Relaxed structures: I4/mmm TiGa3(101) on Cmcm FeAl6(001)

4 cells of TiGa3(101) on 3 of FeAl6(001), with [13-1] along [100]; the film is strained by +2.0% and −2.6% in the plane and +0.8% along its normal. The learned potential PET-MAD placed the film on the substrate, for up to three pairs of terminations. DFT then relaxed up to 6 Å on each side of the interface, with the rest of the substrate held and the rest of the film rigid, and the same atoms of each slab alone.

The interface (54 Al, 9 Fe, 48 Ga and 16 Ti atoms), relaxed in r2SCAN+rVV10:
127
Lattice="5.5664 4.8275 0 -9.0632 4.8275 0 0 0 40.32" pbc="T T F"
Al -5.45 3.994 7.258
Al -0.574 3.994 7.258
Al 4.303 3.994 7.258
Al -8.075 5.248 7.36
Al -3.199 5.248 7.36
Al 1.678 5.248 7.36
Al -1.614 1.711 7.98
Al -5.801 6.539 7.98
Al -0.924 6.539 7.98
Al -4.091 2.494 9.285
Al 0.786 2.494 9.285
Al -3.401 7.321 9.285
Fe -0.253 0.156 9.503
Fe -4.44 4.984 9.503
Fe 0.437 4.984 9.503
Al -6.918 4.25 9.619
Al -2.041 4.25 9.619
Al 2.836 4.25 9.619
Al -1.574 1.7 10.69
Al -5.76 6.528 10.69
Al -0.884 6.528 10.69
Al 0.875 0.909 11.631
Al -5.143 3.935 11.623
Al -0.266 3.935 11.623
Al -3.312 5.737 11.631
Al 1.565 5.737 11.631
Al -4.453 8.762 11.623
Al -2.71 3.125 12.48
Al 2.167 3.125 12.48
Al -2.02 7.952 12.48
Al -0.207 2.285 13.793
Fe -4.027 4.643 13.793
Fe 0.85 4.643 13.793
Al -6.42 5.356 13.793
Al -1.543 5.356 13.793
Al 3.334 5.356 13.793
Al -4.394 7.113 13.793
Al 0.483 7.113 13.793
Fe -3.337 9.471 13.793
Al -2.683 3.093 15.066
Al 2.135 3.148 15.122
Al -2.001 7.935 15.128
Al 0.926 0.89 15.931
Al 4.543 4.025 15.922
Al -5.116 3.926 15.977
Al -0.347 4.048 15.991
Al -3.146 5.631 15.978
Al 1.618 5.709 15.983
Al -5.651 6.489 16.733
Al -1.537 1.741 16.861
Al -0.849 6.575 17.036
Fe -0.21 0.224 18.021
Al -6.919 4.374 18.003
Al -3.41 7.488 18.033
Fe -4.29 5.035 18.079
Fe 0.571 5.01 18.101
Al -3.917 2.516 18.214
Al 0.842 2.555 18.161
Al 2.991 4.248 18.241
Al -1.792 4.239 18.437
Al -5.763 6.644 19.401
Al -1.471 1.749 19.538
Al -0.587 6.265 19.756
Ga -5.318 4.074 19.946
Ga -3.171 6.034 20.033
Ga 0.693 0.7 20.249
Ga 1.906 5.525 20.262
Ti 0.206 3.556 20.973
Ti 4.164 3.759 21.002
Ti -3.068 3.514 21.079
Ti -1.682 8.182 21.299
Ga -6.766 6.436 21.941
Ga -1.484 1.518 22.126
Ga 0.313 6.319 22.161
Ga -3.356 6.298 22.358
Ga -5.139 4.282 22.771
Ga 2.157 4.316 22.771
Ga -1.431 4.372 22.891
Ga -3.271 9.234 22.959
Ga -3.353 2.315 23.727
Ga 0.382 2.331 23.725
Ga -1.442 7.127 23.843
Ga -5.143 7.198 23.826
Ti -6.937 5.079 24.603
Ti 3.972 5.102 24.634
Ti -3.328 5.05 24.654
Ti 0.389 5.076 24.657
Ga -5.152 3.06 25.52
Ga -1.496 3.062 25.492
Ga 2.123 3.059 25.534
Ga -3.262 7.924 25.551
Ga 0.284 1.054 26.37
Ga -5.122 5.882 26.37
Ga -1.465 5.882 26.37
Ga 2.193 5.882 26.37
Ga -6.981 3.841 27.241
Ga -3.324 3.841 27.241
Ga 0.334 3.841 27.241
Ga 3.991 3.841 27.241
Ti -1.533 1.808 28.11
Ti -6.939 6.635 28.11
Ti -3.281 6.635 28.11
Ti 0.376 6.635 28.11
Ga -5.149 4.615 28.97
Ga -1.491 4.615 28.97
Ga 2.166 4.615 28.97
Ga -3.24 9.442 28.97
Ga -3.347 2.611 29.835
Ga 0.311 2.611 29.835
Ga -5.095 7.438 29.835
Ga -1.438 7.438 29.835
Ga -6.961 5.407 30.635
Ga -3.304 5.407 30.635
Ga 0.354 5.407 30.635
Ga 4.011 5.407 30.635
Ti -5.169 3.375 31.593
Ti -1.512 3.375 31.593
Ti 2.146 3.375 31.593
Ti -3.26 8.203 31.593
Ga 0.272 1.532 32.508
Ga -5.133 6.359 32.508
Ga -1.476 6.359 32.508
Ga 2.181 6.36 32.508
Ga -6.976 4.692 33.145
Ga -3.319 4.692 33.145
Ga 0.339 4.692 33.145
Ga 3.996 4.692 33.145

The strained slab of I4/mmm TiGa3(101) alone (48 Ga and 16 Ti atoms), relaxed in r2SCAN+rVV10:
64
Lattice="5.5664 4.8275 0 -9.0632 4.8275 0 0 0 25.92" pbc="T T F"
Ga 0.283 0.546 6.534
Ga -5.123 5.375 6.535
Ga -1.466 5.376 6.535
Ga 2.192 5.375 6.535
Ti -3.321 3.578 7.414
Ti 0.337 3.579 7.414
Ti 3.993 3.578 7.414
Ti -1.411 8.406 7.413
Ga -1.511 1.623 8.047
Ga -6.917 6.45 8.047
Ga -3.26 6.45 8.048
Ga 0.398 6.45 8.049
Ga -5.14 4.457 9.096
Ga -1.483 4.457 9.096
Ga 2.175 4.457 9.096
Ga -3.231 9.284 9.096
Ga -3.337 2.337 9.931
Ga 0.32 2.337 9.931
Ga -5.087 7.164 9.931
Ga -1.429 7.164 9.931
Ti -6.957 5.133 10.853
Ti -3.299 5.133 10.853
Ti 0.358 5.133 10.853
Ti 4.016 5.133 10.853
Ga -5.169 3.069 11.703
Ga -1.512 3.069 11.703
Ga 2.146 3.069 11.703
Ga -3.26 7.896 11.703
Ga 0.287 1.071 12.579
Ga -5.119 5.899 12.579
Ga -1.461 5.899 12.579
Ga 2.196 5.899 12.579
Ga -6.978 3.857 13.45
Ga -3.321 3.857 13.45
Ga 0.337 3.858 13.45
Ga 3.994 3.858 13.45
Ti -1.53 1.824 14.319
Ti -6.936 6.652 14.319
Ti -3.278 6.652 14.319
Ti 0.379 6.652 14.319
Ga -5.145 4.632 15.179
Ga -1.488 4.632 15.179
Ga 2.17 4.632 15.179
Ga -3.236 9.459 15.179
Ga -3.344 2.627 16.044
Ga 0.314 2.627 16.044
Ga -5.092 7.455 16.044
Ga -1.435 7.455 16.044
Ga -6.958 5.424 16.844
Ga -3.3 5.424 16.844
Ga 0.357 5.424 16.844
Ga 4.014 5.424 16.844
Ti -5.166 3.392 17.802
Ti -1.508 3.392 17.802
Ti 2.149 3.392 17.802
Ti -3.257 8.219 17.802
Ga 0.276 1.549 18.717
Ga -5.13 6.376 18.717
Ga -1.473 6.376 18.717
Ga 2.185 6.376 18.717
Ga -6.973 4.709 19.354
Ga -3.316 4.709 19.354
Ga 0.342 4.709 19.354
Ga 3.999 4.709 19.354

The interface (54 Al, 9 Fe, 48 Ga and 16 Ti atoms), relaxed in r2SCAN+rVV10:
127
Lattice="5.5664 4.8275 0 -9.0632 4.8275 0 0 0 40.32" pbc="T T F"
Al -1.459 1.676 7.011
Al -5.646 6.504 7.011
Al -0.769 6.504 7.011
Al -3.962 2.514 8.186
Al 0.915 2.515 8.186
Al -6.809 4.271 8.194
Al -1.933 4.271 8.194
Al 2.944 4.271 8.194
Al -3.272 7.342 8.186
Fe -0.169 0.196 8.396
Fe -4.356 5.023 8.396
Fe 0.521 5.023 8.396
Al -1.476 1.702 9.63
Al -5.663 6.529 9.63
Al -0.787 6.529 9.63
Al 0.969 0.858 10.443
Al -5.172 3.987 10.444
Al -0.295 3.987 10.444
Al 4.581 3.987 10.444
Al -3.217 5.686 10.443
Al 1.659 5.686 10.443
Al -2.723 3.139 11.289
Al 2.154 3.139 11.289
Al -2.033 7.967 11.289
Al -0.207 2.285 12.606
Fe -4.027 4.643 12.606
Fe 0.85 4.643 12.606
Al -6.42 5.356 12.606
Al -1.543 5.356 12.606
Al 3.334 5.356 12.606
Al -4.394 7.113 12.606
Al 0.483 7.113 12.606
Fe -3.337 9.471 12.606
Al -2.71 3.125 13.919
Al 2.167 3.125 13.919
Al -2.02 7.952 13.919
Al 0.908 0.91 14.765
Al -0.26 3.915 14.782
Al -5.162 3.957 14.761
Al -3.293 5.739 14.794
Al 1.596 5.689 14.754
Al -4.457 8.744 14.804
Al -1.521 1.67 15.605
Al -0.874 6.512 15.711
Al -5.744 6.546 15.788
Al -6.963 4.252 16.741
Al -1.986 4.254 16.785
Fe -0.22 0.173 16.906
Al -4.033 2.523 16.884
Al 2.897 4.281 16.883
Fe -4.404 4.952 16.918
Fe 0.461 4.957 16.925
Al 0.905 2.468 17.14
Al -3.426 7.343 17.208
Al -1.432 1.775 18.208
Al -1.038 6.316 18.438
Al -5.627 6.47 18.572
Al -5.556 3.861 18.863
Al 1.681 5.694 18.899
Al -8.077 5.044 19.086
Al -3.304 5.022 19.145
Al -0.186 3.94 19.346
Al 3.985 4.179 19.388
Ga 1.702 2.334 20.469
Ga -3.573 7.206 20.53
Ga -1.943 2.337 20.616
Ga 0.109 7.002 20.705
Ti -5.527 5.111 21.27
Ti 1.904 5.02 21.404
Ti -1.827 5.149 21.376
Ti -0.126 0.269 21.524
Ga -5.459 7.857 22.208
Ga -1.783 7.917 22.231
Ga -0.033 3.081 22.255
Ga -3.677 3.18 22.263
Ga 0.019 5.817 23.14
Ga -7.287 5.855 23.118
Ga -3.676 5.885 23.097
Ga 3.637 5.853 23.194
Ga -5.526 3.837 23.992
Ga -1.853 3.844 24
Ga 1.816 3.813 23.989
Ga -3.61 8.641 24.002
Ti -0.059 1.795 24.872
Ti -5.478 6.619 24.88
Ti -1.815 6.627 24.853
Ti 1.832 6.642 24.875
Ga -7.338 4.596 25.745
Ga -3.68 4.608 25.733
Ga -0.014 4.599 25.744
Ga 3.632 4.594 25.747
Ga -1.888 2.585 26.599
Ga 1.77 2.585 26.599
Ga -3.636 7.412 26.599
Ga 0.021 7.412 26.599
Ga -0.089 0.544 27.469
Ga -5.495 5.372 27.469
Ga -1.838 5.372 27.469
Ga 1.82 5.372 27.469
Ti -3.704 3.338 28.338
Ti -0.047 3.338 28.338
Ti 3.611 3.338 28.338
Ti -1.795 8.166 28.338
Ga -1.914 1.318 29.198
Ga -7.32 6.146 29.198
Ga -3.663 6.146 29.198
Ga -0.005 6.146 29.198
Ga -5.518 4.141 30.064
Ga -1.861 4.141 30.064
Ga 1.796 4.141 30.064
Ga -3.609 8.969 30.064
Ga -3.727 2.11 30.864
Ga -0.069 2.11 30.864
Ga -5.475 6.938 30.864
Ga -1.818 6.938 30.864
Ti -7.34 4.906 31.821
Ti -3.683 4.906 31.821
Ti -0.026 4.906 31.821
Ti 3.632 4.906 31.821
Ga -5.556 3.063 32.736
Ga -1.899 3.063 32.736
Ga 1.758 3.063 32.736
Ga -3.647 7.89 32.736
Ga -0.084 1.395 33.373
Ga -5.49 6.223 33.373
Ga -1.833 6.223 33.373
Ga 1.825 6.223 33.373

The interface (54 Al, 9 Fe, 48 Ga and 16 Ti atoms), relaxed in r2SCAN+rVV10:
127
Lattice="5.5664 4.8275 0 -9.0632 4.8275 0 0 0 40.32" pbc="T T F"
Al -4.126 2.541 7.393
Al 0.75 2.541 7.393
Al -6.812 4.451 7.392
Al -1.936 4.451 7.392
Al 2.941 4.451 7.392
Al -3.436 7.369 7.393
Fe -0.136 0.156 7.647
Fe -4.322 4.984 7.647
Fe 0.554 4.984 7.647
Al -1.549 1.791 8.502
Al -5.736 6.618 8.502
Al -0.859 6.618 8.502
Al 0.926 0.887 9.637
Al -5.197 4.034 9.638
Al -0.321 4.034 9.638
Al 4.556 4.034 9.638
Al -3.261 5.714 9.637
Al 1.616 5.714 9.637
Al -2.72 3.136 10.412
Al 2.156 3.136 10.412
Al -2.031 7.963 10.412
Al -0.215 2.293 11.773
Fe -4.029 4.644 11.807
Fe 0.848 4.644 11.807
Al -6.43 5.366 11.773
Al -1.554 5.366 11.773
Al 3.323 5.366 11.773
Al -4.402 7.121 11.773
Al 0.474 7.121 11.773
Fe -3.339 9.472 11.807
Al -2.71 3.125 13.077
Al 2.167 3.125 13.077
Al -2.02 7.952 13.077
Al -0.288 3.992 13.941
Al -3.232 5.667 13.913
Al 0.971 0.841 13.956
Al -5.157 3.94 13.958
Al 1.622 5.721 13.952
Al -4.46 8.774 13.957
Al -1.472 1.674 14.753
Al -5.683 6.505 14.778
Al -0.833 6.562 14.865
Al -2.007 4.31 15.996
Al 2.912 4.295 16.047
Al -3.299 7.291 15.997
Al 0.862 2.577 16.102
Al -6.825 4.317 16.071
Fe 0.508 5.034 16.105
Fe -0.174 0.14 16.201
Al -4.018 2.541 16.17
Fe -4.411 5.007 16.163
Al -1.583 1.794 17.32
Al -5.668 6.734 17.398
Al -0.688 6.547 17.587
Al -0.556 4.017 18.174
Al 1.747 5.503 18.247
Al 0.929 1.039 18.251
Al -3.177 5.501 18.28
Al -2.491 8.197 18.364
Al -5.45 4.174 18.509
Al 4.14 4.192 18.63
Al -2.756 3.068 19.327
Al 1.409 3.213 19.525
Ga -5.729 6.555 20.031
Ga 0.668 6.82 20.135
Ga -0.723 1.786 20.228
Ga -2.54 6.756 20.436
Ti -8.037 4.691 20.855
Ti -0.732 4.659 20.935
Ti -4.26 4.685 20.999
Ti 2.893 4.816 20.978
Ga -2.599 2.707 21.944
Ga -4.37 7.612 21.945
Ga 1.08 2.707 21.994
Ga -0.683 7.655 22.004
Ga -0.768 0.635 22.73
Ga -6.181 5.523 22.672
Ga 1.071 5.544 22.718
Ga -2.503 5.478 22.802
Ga -0.745 3.489 23.616
Ga 2.914 3.523 23.626
Ga -4.383 3.511 23.653
Ga -2.515 8.322 23.659
Ti -2.611 1.444 24.46
Ti 1.059 1.449 24.465
Ti -4.362 6.284 24.477
Ti -0.695 6.297 24.502
Ga -6.217 4.273 25.358
Ga -2.556 4.254 25.383
Ga 1.083 4.266 25.365
Ga 4.745 4.272 25.386
Ga -0.77 2.246 26.215
Ga -6.176 7.074 26.215
Ga -2.518 7.074 26.215
Ga 1.139 7.074 26.215
Ga -8.035 5.033 27.086
Ga -4.378 5.033 27.086
Ga -0.72 5.033 27.086
Ga 2.937 5.033 27.086
Ti -2.587 3 27.955
Ti 1.071 3 27.955
Ti -4.335 7.827 27.955
Ti -0.678 7.827 27.955
Ga -0.796 0.979 28.815
Ga -6.202 5.807 28.815
Ga -2.545 5.807 28.815
Ga 1.113 5.807 28.815
Ga -4.401 3.803 29.68
Ga -0.743 3.803 29.68
Ga 2.914 3.803 29.68
Ga -2.491 8.63 29.68
Ga -2.609 1.771 30.48
Ga 1.048 1.771 30.48
Ga -4.357 6.599 30.48
Ga -0.7 6.599 30.48
Ti -6.223 4.567 31.438
Ti -2.565 4.567 31.438
Ti 1.092 4.567 31.438
Ti 4.75 4.567 31.438
Ga -4.439 2.724 32.353
Ga -0.781 2.724 32.353
Ga 2.876 2.724 32.353
Ga -2.53 7.551 32.353
Ga 1.033 1.057 32.99
Ga -4.372 5.884 32.99
Ga -0.715 5.884 32.99
Ga 2.942 5.884 32.99
